Relaxed structures: P63/mmc Hf(0001) on P-421c Pd4S(100)

10 cells of Hf(0001) on 3 of Pd4S(100), with [1-100] along [001]; the film is strained by +1.6% and −3.2% in the plane and +0.1% along its normal. The learned potential PET-MAD placed the film on the substrate, for up to three pairs of terminations. DFT then relaxed up to 6 Å on each side of the interface, with the rest of the substrate held and the rest of the film rigid, and the same atoms of each slab alone.

The strained slab of P63/mmc Hf(0001) alone (Hf50), relaxed in r2SCAN+rVV10:
50
Lattice="0 5.5993 0 -15.4069 0 0 0 0 23.04" pbc="T T F"
Hf -14.301 2.111 6.574
Hf -11.22 2.113 6.573
Hf -8.139 2.112 6.574
Hf -5.057 2.112 6.573
Hf -1.976 2.112 6.573
Hf -12.761 4.912 6.573
Hf -9.679 4.912 6.574
Hf -6.598 4.912 6.573
Hf -3.517 4.911 6.574
Hf -0.435 4.912 6.574
Hf -6.598 3.117 8.95
Hf -14.301 0.317 8.951
Hf -11.22 0.318 8.95
Hf -8.139 0.317 8.951
Hf -5.058 0.317 8.95
Hf -1.976 0.317 8.95
Hf -12.76 3.117 8.95
Hf -9.679 3.117 8.951
Hf -3.517 3.116 8.951
Hf -0.435 3.117 8.95
Hf -14.301 2.084 11.52
Hf -11.22 2.084 11.52
Hf -8.139 2.084 11.52
Hf -5.057 2.084 11.52
Hf -1.976 2.084 11.52
Hf -12.761 4.883 11.52
Hf -9.679 4.883 11.52
Hf -6.598 4.883 11.52
Hf -3.517 4.883 11.52
Hf -0.435 4.883 11.52
Hf -14.301 0.312 14.085
Hf -11.22 0.312 14.085
Hf -8.138 0.312 14.085
Hf -5.057 0.312 14.085
Hf -1.976 0.312 14.085
Hf -12.76 3.112 14.085
Hf -9.679 3.112 14.085
Hf -6.598 3.112 14.085
Hf -3.516 3.112 14.085
Hf -0.435 3.112 14.085
Hf -14.304 2.123 16.511
Hf -11.222 2.123 16.511
Hf -8.141 2.123 16.511
Hf -5.059 2.123 16.511
Hf -1.978 2.123 16.511
Hf -12.763 4.922 16.511
Hf -9.682 4.922 16.511
Hf -6.6 4.922 16.511
Hf -3.519 4.922 16.511
Hf -0.438 4.922 16.511

The interface (Hf50Pd60S15), relaxed in r2SCAN+rVV10:
125
Lattice="0 5.5993 0 -15.4069 0 0 0 0 38.4" pbc="T T F"
Pd -12.019 5.065 7.464
Pd -6.883 5.065 7.464
Pd -1.748 5.065 7.464
Pd -11.274 2.45 7.866
Pd -6.139 2.45 7.866
Pd -1.003 2.45 7.866
Pd -14.446 4.241 8.16
Pd -9.311 4.241 8.16
Pd -4.175 4.241 8.16
Pd -13.738 1.624 8.275
Pd -8.602 1.624 8.275
Pd -3.467 1.624 8.275
S -10.489 0.487 8.688
S -5.353 0.487 8.688
S -0.218 0.487 8.688
Pd -12.291 3.959 9.884
Pd -7.155 3.959 9.884
Pd -2.02 3.959 9.884
Pd -12.051 1.111 10.362
Pd -6.916 1.111 10.362
Pd -1.78 1.111 10.362
Pd -14.85 2.837 10.636
Pd -9.715 2.837 10.636
Pd -4.579 2.837 10.636
Pd -14.605 5.594 10.7
Pd -9.469 5.594 10.7
Pd -4.334 5.594 10.7
S -12.851 2.82 11.758
S -7.715 2.82 11.758
S -2.579 2.82 11.758
Pd -11.463 4.717 12.437
Pd -6.328 4.717 12.437
Pd -1.192 4.717 12.437
Pd -11.029 1.918 12.871
Pd -5.893 1.918 12.871
Pd -0.757 1.918 12.871
Pd -13.596 0.882 13.056
Pd -8.461 0.882 13.056
Pd -3.325 0.882 13.056
Pd -14.031 3.682 13.49
Pd -8.895 3.682 13.49
Pd -3.76 3.682 13.49
S -10.268 5.594 14.229
S -5.136 0.027 14.319
S -0.035 0.007 14.258
Pd -11.624 3.669 14.952
Pd -6.485 3.708 14.994
Pd -1.365 3.731 14.993
Pd -12.127 0.803 15.402
Pd -1.868 0.907 15.549
Pd -9.539 1.884 15.498
Pd -6.971 0.887 15.55
Pd -14.726 1.824 15.656
Pd -4.443 1.855 15.781
Pd -14.188 4.618 16.087
Pd -9.139 4.717 16.127
Pd -3.968 4.657 16.191
S -12.86 2.727 16.621
S -7.806 2.841 16.673
S -2.563 2.839 16.733
Pd -1.109 4.678 17.582
Pd -11.513 4.315 17.654
Pd -6.491 4.554 17.651
Pd -10.884 1.641 17.764
Pd -13.392 0.858 18.136
Pd -6.504 1.897 18.42
Pd -1.096 2.086 18.532
Pd -8.688 0.225 18.75
Pd -3.145 0.275 18.704
Pd -14.041 3.461 18.724
Pd -3.824 3.054 18.859
Pd -8.995 3.162 18.883
S -15.247 0.188 19.134
S -5.342 0.076 19.236
S -11.151 0.084 19.403
Hf -6.965 4.388 20.649
Hf -11.57 2.038 20.782
Hf -0.912 4.365 20.767
Hf -13.109 4.727 20.809
Hf -8.413 1.704 20.949
Hf -2.381 1.719 20.925
Hf -14.67 1.836 20.932
Hf -5.359 1.813 21.015
Hf -3.886 4.545 21.086
Hf -9.912 4.566 21.135
Hf -6.952 0.615 23.318
Hf -0.793 0.676 23.307
Hf -13.063 0.806 23.334
Hf -14.653 3.652 23.345
Hf -10.068 0.905 23.393
Hf -8.401 3.511 23.424
Hf -2.27 3.514 23.399
Hf -11.64 3.595 23.389
Hf -5.439 3.556 23.44
Hf -3.857 0.805 23.458
Hf -14.643 1.784 25.917
Hf -11.562 1.784 25.917
Hf -8.481 1.784 25.917
Hf -5.399 1.784 25.917
Hf -2.318 1.784 25.917
Hf -13.103 4.584 25.917
Hf -10.021 4.584 25.917
Hf -6.94 4.584 25.917
Hf -3.859 4.584 25.917
Hf -0.777 4.584 25.917
Hf -13.102 0.756 28.483
Hf -10.021 0.756 28.483
Hf -6.94 0.756 28.483
Hf -3.858 0.756 28.483
Hf -0.777 0.756 28.483
Hf -14.643 3.556 28.483
Hf -11.562 3.556 28.483
Hf -8.48 3.556 28.483
Hf -5.399 3.556 28.483
Hf -2.318 3.556 28.483
Hf -14.646 1.746 30.909
Hf -11.564 1.746 30.909
Hf -8.483 1.746 30.909
Hf -5.401 1.746 30.909
Hf -2.32 1.746 30.909
Hf -13.105 4.545 30.909
Hf -10.024 4.545 30.909
Hf -6.942 4.545 30.909
Hf -3.861 4.545 30.909
Hf -0.779 4.545 30.909
